Relaxed structures: R-3m Sb2Te3(0001) on Pnma GeS(100)

2 cells of Sb2Te3(0001) on 2 of GeS(100), with [1-210] along [001]; the film is strained by +3.0% and −2.9% in the plane and +0.0% along its normal. The learned potential PET-MAD placed the film on the substrate, for up to three pairs of terminations. DFT then relaxed up to 6 Å on each side of the interface, with the rest of the substrate held and the rest of the film rigid, and the same atoms of each slab alone.

The strained slab of R-3m Sb2Te3(0001) alone (12 Sb and 18 Te atoms), relaxed in r2SCAN+rVV10:
30
Lattice="0 4.4093 0 -7.2042 0 0 0 0 43.2" pbc="T T F"
Te -0.81 1.609 7.568
Te -4.412 3.813 7.568
Sb -5.562 1.613 9.258
Sb -1.96 3.818 9.258
Te -3.1 1.612 11.229
Te -6.702 3.817 11.229
Sb -0.61 1.609 13.196
Sb -4.212 3.814 13.196
Te -5.388 1.611 14.894
Te -1.785 3.816 14.894
Te -3.105 1.612 17.929
Te -6.707 3.817 17.929
Sb -0.671 1.611 19.625
Sb -4.273 3.815 19.625
Te -5.447 1.612 21.601
Te -1.845 3.817 21.601
Sb -3.012 1.609 23.575
Sb -6.614 3.814 23.575
Te -0.585 1.611 25.274
Te -4.187 3.816 25.274
Te -5.506 1.612 28.308
Te -1.904 3.817 28.308
Sb -3.072 1.611 30.005
Sb -6.675 3.815 30.005
Te -0.599 1.613 31.969
Te -4.201 3.818 31.969
Sb -5.332 1.611 33.941
Sb -1.73 3.815 33.941
Te -2.884 1.613 35.632
Te -6.486 3.818 35.632
